Relaxed structures from a DFT study of an As dangling bond (backed by one Al, one Ga and one In) near the interface of Al2O3 on As-terminated In0.5Ga0.5As(001)

They can include metastable forms and reference structures, such as a clean host or a free molecule. Learned potentials proposed many of the starting structures, and made any amorphous part.

A reaction's end (Al58As56Ga24H6In24NO81, net moment 1 μB), relaxed in r2SCAN:
250
Lattice="11.849 0 0 0 11.7451 0 -0.5169 -0.4714 31.2563" pbc="T T T"
As 4.106 4.929 0.185
As 0.979 0.684 0.256
As 8.301 7.727 0.272
As 8.378 1.832 0.373
As 10.648 4.731 0.411
N 5.599 6.145 0.481
As 0.643 6.426 0.502
As 3.854 9.69 0.605
As 9.77 9.656 0.653
H 2.851 8.621 0.952
H 6.264 5.639 1.075
In 5.904 2.755 1.295
In 11.773 2.668 1.608
In 5.899 8.352 1.613
Ga 2.671 11.605 1.775
Ga 8.694 11.617 1.811
Ga 2.609 5.717 1.946
Ga 9.08 5.863 1.9
In 11.746 8.525 1.944
As 4.273 1.355 2.986
As 7.383 4.294 3.008
As 10.174 1.287 3.243
As 7.31 10.049 3.191
As 1.45 4.053 3.296
As 4.143 7.17 3.293
As 1.467 10.078 3.33
As 10.188 7.216 3.564
Ga 8.723 2.775 4.586
In 5.73 11.592 4.6
Ga 2.942 2.709 4.663
In 5.782 5.628 4.651
In -0.072 5.574 4.813
Ga 2.839 8.634 4.785
Ga 8.692 8.705 4.791
In 11.694 11.557 4.768
As 7.355 1.304 6.082
As 1.531 1.271 6.15
As 4.224 4.181 6.177
As 10.046 4.181 6.175
As 1.475 7.143 6.216
As 7.32 7.16 6.155
As 4.199 10.144 6.179
As 10.089 10.117 6.239
In 11.721 2.727 7.596
Ga 2.84 5.667 7.628
Ga 8.705 5.709 7.618
Ga 8.715 11.616 7.612
In 5.805 2.721 7.653
In 5.769 8.645 7.653
In 11.694 8.605 7.675
Ga 2.832 11.567 7.668
As 4.193 1.279 9.142
As 10.1 1.294 9.077
As 1.441 4.228 9.078
As 7.359 4.249 9.109
As 4.17 7.145 9.089
As 10.059 7.155 9.121
As 1.453 10.097 9.117
As 7.37 10.142 9.096
Ga 8.757 2.785 10.528
Ga 2.806 2.775 10.551
In 5.734 5.695 10.592
In 11.656 5.659 10.563
Ga 2.801 8.587 10.56
Ga 8.717 8.676 10.577
In -0.163 11.574 10.563
In 5.797 11.569 10.628
As 1.406 1.355 12.005
As 7.399 1.378 12.033
As 1.388 7.139 12.015
As 7.324 7.198 12.023
As 4.205 10.02 12.011
As 4.143 4.215 12.075
As 10.097 4.174 12.066
As 10.101 10.136 12.058
Ga 2.81 -0.184 13.314
Ga 8.678 5.686 13.414
Ga 8.786 -0.043 13.495
Ga 2.69 5.645 13.498
In -0.166 8.626 13.517
In -0.148 2.758 13.619
In 5.815 2.812 13.564
In 5.769 8.608 13.617
As 4.149 1.227 14.797
As 1.438 10.23 14.828
As 9.983 7.121 14.88
As 7.431 10.251 14.898
As 4.016 7.088 14.952
As 7.328 4.402 15.062
As 10.139 1.319 15.165
As 1.399 4.226 15.155
Ga 2.857 8.839 16.282
Ga 8.798 8.763 16.324
In 5.636 -0.224 16.367
Ga 2.788 2.497 16.419
Ga 8.704 2.917 16.471
In 11.534 5.768 16.492
In 5.532 5.699 16.595
In -0.08 11.49 16.631
As 0.763 7.956 17.515
As 6.589 7.964 17.512
H 8.419 0.318 17.744
As 2.125 0.568 17.803
As 7.313 1.357 17.762
As 4.554 3.495 17.779
As 10.65 9.444 17.943
As 4.67 9.591 17.868
As 9.963 4.52 18.245
H 1.09 7.665 18.966
Al 2.983 3.979 19.431
O 9.594 -0.229 19.736
O 1.382 4.688 19.738
O 6.861 5.913 19.827
Al -0.191 3.768 19.852
Al 6.903 7.865 19.907
O -0.024 1.981 19.953
Al 8.615 5.729 19.977
Al 1.553 1.08 20.083
Al 7.447 1.763 20.183
O 6.924 9.639 20.181
O 4.51 0.39 20.306
O 8.753 7.507 20.402
Al 10.383 1.07 20.491
O 9.112 2.354 20.518
O 3.797 5.194 20.545
Al 8.316 10.691 20.513
Al 5.61 10.851 20.612
Al 4.488 2.009 20.731
O 2.717 2.53 20.657
O 6.095 2.827 20.697
O 7.112 0.19 20.949
Al 5.454 5.772 20.872
Al 2.106 5.875 21.024
O 5.434 7.54 21.078
O 1.117 -0.085 21.292
O 2.612 7.552 21.393
O 11.124 3.884 21.58
O 8.721 4.982 21.61
O 0.363 6.421 21.579
Al 9.826 8.274 21.657
O -0.327 8.924 21.833
O 9.106 9.9 21.883
Al 9.309 3.342 22.013
Al 4.123 8.347 21.997
O 4.712 10.066 22.002
O 10.474 0.766 22.272
O 6.215 5.157 22.402
Al 1.059 7.884 22.372
Al 0.623 10.432 22.37
O 4.401 2.69 22.477
Al 6.163 3.355 22.451
O 1.966 4.796 22.484
Al 0.161 5.018 22.607
O 7.775 2.574 22.654
Al 2.695 3.223 22.701
Al 7.9 5.928 22.923
O 9.277 7.19 22.986
O 1.91 9.428 23.026
Al 9.703 10.89 23.222
Al 11.393 1.876 23.317
O 1.22 2.459 23.281
Al 4.77 11.008 23.565
O 10.078 3.024 23.669
O 4.083 7.74 23.703
O 5.863 0.769 23.753
O 11.381 10.753 23.817
O 8.453 0.076 24.032
Al 7.429 1.525 24.045
O 3.507 0.548 24.103
O 1.216 7.321 24.069
O 7.073 7.11 24.193
O 6.097 3.164 24.302
O 11.41 5.202 24.29
Al 4.615 1.971 24.436
O 8.282 4.882 24.393
O 6.113 10.039 24.357
Al 2.561 8.589 24.548
O 9.028 9.482 24.524
O 3.207 3.327 24.596
Al 8.783 7.759 24.61
Al 5.383 7.2 24.757
O 3.74 9.995 24.834
Al 9.935 4.317 24.889
O -0.044 1.428 24.99
Al 7.686 10.489 24.962
Al 6.664 4.61 25.128
Al 1.503 2.427 25.175
O 5.117 5.496 25.269
Al 0.801 6.088 25.287
Al -0.156 -0.252 25.388
Al 2.991 -0.266 25.651
Al 3.584 4.645 25.784
O 7.826 1.662 25.868
O 2.467 5.939 25.903
O 1.329 10.776 25.934
O 9.528 7.004 25.954
Al 5.293 9.871 25.972
O 0.944 3.735 26.191
O 2.426 1.34 26.258
O 4.918 2.016 26.275
O 5.315 8.109 26.285
O 2.212 8.478 26.315
O 9.826 3.468 26.433
O 10.299 0.07 26.475
Al 9.48 1.68 26.603
O 7.073 10.277 26.594
O 6.804 4.082 26.777
Al 6.516 2.322 26.881
O 0.279 6.743 26.852
O 4.391 11.146 26.851
Al 10.577 7.567 27.215
O 11.123 9.271 27.252
Al 1.106 9.587 27.329
O 3.436 3.897 27.432
Al 2.11 7.009 27.438
Al 3.449 2.082 27.51
Al 1.069 3.695 27.933
Al 5.196 7.639 28.011
Al 10.594 10.842 27.98
O 3.795 6.585 28.209
Al 9.659 3.727 28.291
Al 6.731 4.869 28.349
Al 7.656 10.05 28.261
O 9.327 1.959 28.361
O 6.558 6.603 28.447
O 8.36 8.491 28.385
O 0.435 11.153 28.378
O 6.842 2.099 28.59
O 1.797 2.163 28.595
Al 4.731 11.287 28.607
O 11.322 4.127 28.657
O 1.632 5.346 28.652
O 1.741 8.472 28.663
O 4.696 9.181 28.74
O 9.021 11.133 28.7
O 8.443 4.941 28.758
O 10.34 6.782 28.812
O 4.396 1.381 28.861
Al 3.546 4.967 28.949
O 6.509 11.222 29.002
Al 8.443 6.885 29.098
O 5.336 4.183 29.172
O 2.962 11.061 29.163
Al 1.53 0.486 29.343
Al 7.994 0.828 29.269
Al -0.113 5.743 29.35
Al 3.059 9.3 29.501
Al 5.499 2.454 29.771
H 9.679 9.435 30.489
H 5.568 5.78 30.851

A reaction's end (Al58As56Ga24H6In24NO81, net moment 1 μB), relaxed in r2SCAN:
250
Lattice="11.849 0 0 0 11.7451 0 -0.5169 -0.4714 31.2563" pbc="T T T"
As 7.966 2.037 0.248
H 7.241 5.412 0.175
As 1.78 1.533 0.328
As 8.277 7.833 0.325
As 10.703 4.892 0.433
As 0.774 6.514 0.464
N 6.303 5.408 0.566
As 3.595 9.509 0.649
As 9.749 9.786 0.647
H 6.288 6.037 1.362
In 5.772 3.176 1.539
In 5.926 8.818 1.535
Ga 8.565 0.054 1.745
In 11.784 2.863 1.71
Ga 2.769 5.532 1.714
Ga 2.952 11.631 1.71
In 0.003 8.647 1.859
Ga 9.171 5.993 2.008
As 4.309 7.124 3.032
As 4.358 1.43 3.105
As 10.176 1.346 3.151
As 7.554 4.375 3.197
As 1.546 10.221 3.247
As 7.37 10.211 3.245
As 1.527 4.173 3.343
As 10.328 7.388 3.572
Ga 2.953 8.64 4.576
In 5.814 -0.034 4.712
Ga 2.963 2.751 4.698
Ga 8.839 2.839 4.651
In 5.84 5.737 4.671
In 11.733 11.621 4.702
In 0.013 5.698 4.837
Ga 8.767 8.795 4.803
As 4.238 10.152 6.116
As 1.536 1.325 6.152
As 7.468 1.392 6.153
As 4.278 4.254 6.172
As 10.16 4.267 6.2
As 1.608 7.257 6.169
As 7.389 7.254 6.166
As 10.155 10.217 6.24
In -0.057 2.799 7.635
Ga 2.915 5.745 7.613
Ga 8.771 5.779 7.618
In -0.065 8.684 7.634
Ga 2.869 11.588 7.62
Ga 8.792 -0.062 7.66
In 5.861 2.812 7.665
In 5.819 8.726 7.653
As 4.239 1.32 9.1
As 10.17 1.365 9.111
As 1.519 4.308 9.081
As 7.424 4.324 9.119
As 4.236 7.209 9.093
As 10.142 7.229 9.093
As 1.511 10.155 9.121
As 7.428 10.203 9.107
Ga 2.869 2.821 10.534
Ga 8.805 2.845 10.544
In -0.102 -0.12 10.578
In 5.837 -0.115 10.618
In -0.141 5.717 10.556
In 5.788 5.755 10.602
Ga 2.856 8.638 10.56
Ga 8.781 8.725 10.569
As 1.466 1.41 12.005
As 7.44 1.428 12.034
As 1.437 7.189 12.014
As 7.387 7.25 12.023
As 4.257 10.071 12.008
As 10.149 4.235 12.068
As 4.197 4.257 12.07
As 10.154 10.181 12.061
Ga 2.856 -0.143 13.312
Ga 8.722 5.731 13.423
Ga 8.825 -0.005 13.492
Ga 2.732 5.684 13.49
In -0.124 8.661 13.523
In -0.106 2.801 13.614
In 5.854 2.852 13.571
In 5.819 8.652 13.611
As 4.187 1.261 14.799
As 1.484 10.267 14.826
As 4.061 7.129 14.94
As 10.028 7.157 14.895
As 7.476 10.285 14.902
As 7.365 4.439 15.064
As 10.176 1.357 15.156
As 1.438 4.265 15.152
Ga 8.84 8.798 16.337
Ga 2.892 8.865 16.281
In 5.673 -0.196 16.364
Ga 2.816 2.531 16.413
Ga 8.735 2.946 16.47
In 11.567 5.787 16.507
In -0.05 -0.227 16.619
In 5.554 5.724 16.589
As 0.806 7.979 17.515
As 6.624 7.98 17.512
H 8.445 0.345 17.74
As 2.147 0.599 17.799
As 7.338 1.382 17.751
As 4.572 3.522 17.776
As 4.713 9.615 17.868
As 10.697 9.474 17.954
As 9.98 4.514 18.237
H 1.148 7.705 18.966
Al 2.974 3.942 19.426
O 9.561 -0.278 19.739
O 1.367 4.645 19.731
Al -0.201 3.717 19.849
O 6.848 5.879 19.816
Al 6.89 7.825 19.909
O -0.04 1.928 19.959
Al 8.605 5.696 19.968
Al 1.543 1.034 20.09
Al 7.426 1.732 20.179
O 6.903 9.589 20.208
O 4.46 0.342 20.314
O 8.743 7.469 20.399
Al 10.362 1.018 20.49
O 9.099 2.309 20.509
Al 8.282 10.654 20.528
O 3.775 5.154 20.554
Al 5.565 10.795 20.584
Al 4.464 1.956 20.749
O 2.702 2.497 20.664
O 6.061 2.787 20.692
O 7.068 0.154 20.919
Al 5.437 5.726 20.86
Al 2.079 5.835 21.021
O 5.411 7.492 21.069
O 1.11 -0.145 21.289
O 2.583 7.51 21.399
O 11.099 3.845 21.569
O 8.701 4.942 21.598
O 0.331 6.386 21.566
Al 9.804 8.234 21.662
O -0.354 8.883 21.857
O 9.083 9.859 21.89
Al 9.29 3.302 22
Al 4.102 8.29 21.997
O 4.677 10.009 21.988
O 10.459 0.703 22.269
Al 6.141 3.315 22.447
O 6.198 5.113 22.391
Al 1.029 7.83 22.394
Al 0.606 10.386 22.385
O 4.379 2.639 22.485
O 1.925 4.75 22.474
O 7.75 2.524 22.63
Al 0.124 4.988 22.598
Al 2.664 3.183 22.683
Al 7.88 5.886 22.913
O 9.248 7.148 22.986
O 1.866 9.365 23.061
Al 9.69 10.833 23.236
Al 11.365 1.82 23.317
O 1.193 2.399 23.265
Al 4.739 10.945 23.552
O 5.841 0.713 23.738
O 10.047 2.967 23.654
O 4.06 7.683 23.701
O 11.371 10.723 23.843
O 8.424 0.019 24.019
Al 7.408 1.472 24.019
O 3.483 0.477 24.071
O 1.201 7.222 24.077
O 7.048 7.056 24.198
O 6.081 3.118 24.296
O 11.365 5.155 24.274
O 6.075 9.97 24.348
Al 4.579 1.915 24.402
O 8.262 4.833 24.375
O 9.004 9.434 24.527
O 3.174 3.297 24.571
Al 8.757 7.71 24.614
Al 2.531 8.503 24.565
Al 5.358 7.155 24.762
O 3.699 9.929 24.833
Al 9.906 4.262 24.871
Al 7.648 10.434 24.948
O -0.079 1.404 25.004
Al 1.475 2.41 25.147
Al 6.643 4.581 25.108
O 5.092 5.449 25.247
Al 0.792 5.968 25.31
Al -0.177 -0.278 25.416
Al 2.96 -0.322 25.635
O 7.809 1.631 25.832
Al 3.571 4.6 25.776
O 2.472 5.907 25.921
O 9.487 6.959 25.965
Al 5.254 9.811 25.968
O 1.29 10.763 26.027
O 0.918 3.764 26.131
O 2.41 1.307 26.185
O 4.878 1.969 26.232
O 5.273 8.049 26.3
O 2.168 8.426 26.33
O 9.797 3.427 26.423
O 10.269 0.031 26.492
Al 9.443 1.64 26.602
O 7.038 10.227 26.581
Al 6.476 2.303 26.802
O 6.772 4.065 26.764
O 4.368 11.107 26.824
O 0.247 6.669 26.855
Al 10.557 7.511 27.211
O 11.092 9.223 27.266
O 3.425 3.834 27.409
Al 1.082 9.523 27.372
Al 3.417 2.023 27.464
Al 2.088 6.945 27.465
Al 1.016 3.667 27.89
Al 5.142 7.578 28.037
Al 10.519 10.782 27.99
Al 9.608 3.698 28.272
O 3.77 6.488 28.266
Al 7.596 10.012 28.256
O 9.255 1.935 28.356
O 1.705 2.093 28.445
Al 6.685 4.827 28.356
O 8.325 8.472 28.399
O 6.753 2.038 28.491
O 6.535 6.568 28.463
O 0.308 11.101 28.52
O 11.274 4.085 28.639
O 1.592 5.289 28.633
Al 4.664 11.201 28.588
O 1.708 8.398 28.682
O 4.639 9.135 28.733
O 8.946 11.12 28.703
O 4.323 1.3 28.842
O 8.395 4.893 28.789
O 10.292 6.74 28.812
Al 3.503 4.827 28.98
O 6.446 11.173 28.989
Al 8.396 6.865 29.105
O 2.863 10.983 29.055
Al 7.882 0.809 29.211
O 5.316 4.115 29.209
Al 1.504 0.461 29.253
Al -0.151 5.703 29.34
Al 3.012 9.25 29.559
Al 5.45 2.358 29.738
H 9.636 9.512 30.464
H 5.136 5.285 31.129
As 3.032 3.436 31.2

A reaction's end (Al58As56Ga24H6In24NO81, net moment 1 μB), relaxed in r2SCAN:
250
Lattice="11.849 0 0 0 11.7451 0 -0.5169 -0.4714 31.2563" pbc="T T T"
As 4.119 4.863 0.191
As 1.929 1.629 0.336
As 8.299 7.71 0.27
As 8.369 1.808 0.373
As 10.641 4.731 0.4
N 5.582 6.152 0.449
As 0.658 6.404 0.489
As 3.875 9.724 0.585
As 9.761 9.637 0.65
H 6.272 5.658 1.022
H 2.863 8.673 0.956
In 5.889 2.736 1.296
In 11.746 2.675 1.617
In 5.896 8.34 1.602
Ga 8.673 11.592 1.807
Ga 2.778 11.662 1.792
Ga 2.61 5.662 1.945
Ga 9.085 5.86 1.904
In 11.759 8.506 1.927
As 7.392 4.292 2.995
As 4.364 1.353 3.079
As 10.185 1.253 3.224
As 7.314 10.03 3.201
As 1.432 4.049 3.332
As 4.142 7.156 3.27
As 1.479 10.118 3.267
As 10.211 7.212 3.562
Ga 8.753 2.79 4.566
In 5.801 5.638 4.642
Ga 2.967 2.72 4.674
Ga 2.859 8.66 4.741
In 5.801 11.59 4.666
In -0.045 5.595 4.844
Ga 8.719 8.704 4.788
In 11.726 11.562 4.767
As 7.42 1.321 6.104
As 1.555 1.274 6.155
As 4.248 4.198 6.18
As 10.066 4.185 6.177
As 1.508 7.181 6.211
As 7.343 7.162 6.152
As 4.215 10.139 6.179
As 10.118 10.121 6.236
In -0.107 2.73 7.596
In 5.83 2.729 7.65
Ga 2.865 5.687 7.622
Ga 8.721 5.708 7.618
Ga 8.759 11.621 7.627
In 5.787 8.641 7.651
In 11.717 8.615 7.68
Ga 2.852 11.565 7.67
As 4.217 1.283 9.137
As 10.134 1.299 9.092
As 1.463 4.239 9.068
As 7.38 4.251 9.115
As 4.193 7.148 9.098
As 10.079 7.157 9.117
As 1.475 10.101 9.127
As 7.393 10.143 9.09
Ga 2.828 2.782 10.542
Ga 8.777 2.786 10.533
In -0.174 5.66 10.559
In 5.754 5.695 10.598
Ga 2.822 8.589 10.565
Ga 8.737 8.677 10.574
In -0.136 11.577 10.576
In 5.819 11.57 10.623
As 1.432 1.362 12.006
As 7.418 1.377 12.034
As 1.406 7.138 12.015
As 7.345 7.2 12.023
As 4.227 10.022 12.012
As 4.161 4.215 12.076
As 10.117 4.177 12.068
As 10.119 10.135 12.059
Ga 2.83 -0.183 13.313
Ga 8.696 5.687 13.415
Ga 8.804 -0.046 13.495
Ga 2.706 5.644 13.498
In -0.149 8.623 13.518
In -0.129 2.759 13.619
In 5.831 2.809 13.563
In 5.788 8.606 13.617
As 4.166 1.224 14.798
As 1.457 10.229 14.826
As 10.001 7.119 14.884
As 7.451 10.247 14.898
As 4.034 7.087 14.951
As 7.343 4.399 15.059
As 10.157 1.317 15.162
As 1.417 4.224 15.157
Ga 2.872 8.835 16.282
Ga 8.817 8.761 16.328
In 5.654 -0.229 16.364
Ga 2.801 2.492 16.418
Ga 8.72 2.914 16.466
In 11.549 5.762 16.495
In 5.547 5.693 16.593
In -0.065 11.486 16.627
As 0.781 7.95 17.514
As 6.604 7.959 17.509
H 8.434 0.313 17.736
As 2.138 0.562 17.803
As 7.328 1.351 17.752
As 4.566 3.487 17.78
As 10.67 9.441 17.947
As 4.688 9.588 17.867
As 9.972 4.508 18.238
H 1.113 7.665 18.966
Al 2.984 3.965 19.423
O 9.588 -0.253 19.732
O 1.38 4.67 19.726
Al -0.188 3.741 19.843
O 6.864 5.897 19.818
Al 6.906 7.847 19.903
O -0.02 1.953 19.952
Al 8.619 5.714 19.969
Al 1.559 1.054 20.085
Al 7.45 1.744 20.173
O 6.923 9.617 20.186
O 4.501 0.373 20.298
O 8.757 7.49 20.398
Al 10.383 1.044 20.484
O 9.116 2.331 20.507
O 3.794 5.18 20.54
Al 8.31 10.673 20.517
Al 5.599 10.827 20.592
Al 4.492 1.994 20.716
O 2.718 2.518 20.657
O 6.099 2.813 20.682
O 7.102 0.172 20.935
Al 5.454 5.752 20.862
Al 2.099 5.863 21.013
O 5.432 7.519 21.069
O 1.13 -0.114 21.295
O 2.606 7.537 21.395
O 11.121 3.864 21.567
O 8.722 4.964 21.601
O 0.354 6.41 21.562
Al 9.828 8.258 21.654
O -0.329 8.908 21.849
O 9.107 9.884 21.885
Al 9.308 3.322 21.999
Al 4.123 8.323 21.991
O 4.702 10.043 21.988
O 10.48 0.736 22.264
Al 6.166 3.339 22.438
O 6.217 5.139 22.391
Al 1.053 7.856 22.388
Al 0.627 10.411 22.38
O 4.407 2.67 22.464
O 1.952 4.777 22.467
O 7.774 2.55 22.639
Al 0.149 5.009 22.589
Al 2.695 3.206 22.665
Al 7.903 5.914 22.914
O 9.284 7.171 22.981
O 1.893 9.394 23.052
Al 9.709 10.87 23.227
Al 11.393 1.855 23.305
O 1.223 2.435 23.257
Al 4.765 10.982 23.551
O 5.863 0.743 23.748
O 10.071 2.995 23.652
O 4.088 7.716 23.696
O 11.391 10.752 23.833
O 8.453 0.059 24.027
Al 7.426 1.507 24.036
O 3.507 0.52 24.074
O 1.227 7.254 24.072
O 7.081 7.101 24.177
O 6.103 3.14 24.288
O 11.39 5.18 24.266
O 6.105 10.009 24.342
Al 4.611 1.95 24.413
O 8.283 4.863 24.383
O 9.03 9.469 24.521
O 3.212 3.329 24.566
Al 8.788 7.744 24.602
Al 2.56 8.54 24.555
Al 5.395 7.184 24.745
O 3.727 9.97 24.828
Al 9.931 4.287 24.87
Al 7.677 10.47 24.948
O -0.045 1.44 24.991
Al 1.506 2.445 25.136
Al 6.673 4.581 25.12
O 5.138 5.479 25.254
Al 0.823 5.987 25.294
Al -0.15 -0.241 25.399
Al 2.986 -0.278 25.631
Al 3.604 4.638 25.762
O 7.819 1.64 25.864
O 2.509 5.95 25.9
O 9.519 6.996 25.957
Al 5.284 9.851 25.959
O 1.32 10.802 26.002
O 0.955 3.809 26.117
O 2.434 1.351 26.193
O 4.914 2.013 26.254
O 5.312 8.088 26.275
O 2.195 8.477 26.32
O 9.827 3.446 26.419
O 10.307 0.063 26.485
Al 9.468 1.663 26.604
O 7.062 10.261 26.581
O 6.81 4.06 26.77
O 0.288 6.702 26.838
O 4.396 11.149 26.819
Al 6.508 2.302 26.875
Al 10.598 7.54 27.195
O 11.124 9.254 27.255
O 3.432 3.893 27.406
Al 2.114 6.997 27.431
Al 1.102 9.575 27.355
Al 3.435 2.079 27.469
Al 1.064 3.71 27.878
Al 5.199 7.621 28.003
Al 10.567 10.817 27.983
O 3.795 6.575 28.224
Al 9.654 3.716 28.278
Al 6.728 4.846 28.344
Al 7.626 10.043 28.254
O 9.305 1.954 28.358
O 6.557 6.581 28.439
O 8.327 8.489 28.402
O 1.758 2.153 28.475
O 0.372 11.127 28.489
O 6.816 2.085 28.589
O 11.32 4.124 28.619
O 1.634 5.333 28.637
Al 4.711 11.284 28.575
O 1.733 8.444 28.672
O 4.696 9.169 28.716
O 8.993 11.126 28.691
O 4.36 1.373 28.834
O 8.441 4.929 28.751
O 10.338 6.776 28.798
Al 3.541 4.944 28.94
O 6.482 11.22 28.988
Al 8.438 6.875 29.084
O 2.931 11.03 29.08
O 5.322 4.167 29.154
Al 1.533 0.496 29.298
Al 7.968 0.82 29.266
Al -0.115 5.731 29.337
Al 3.062 9.284 29.481
Al 5.46 2.438 29.761
H 9.645 9.429 30.479
H 5.529 5.8 30.808
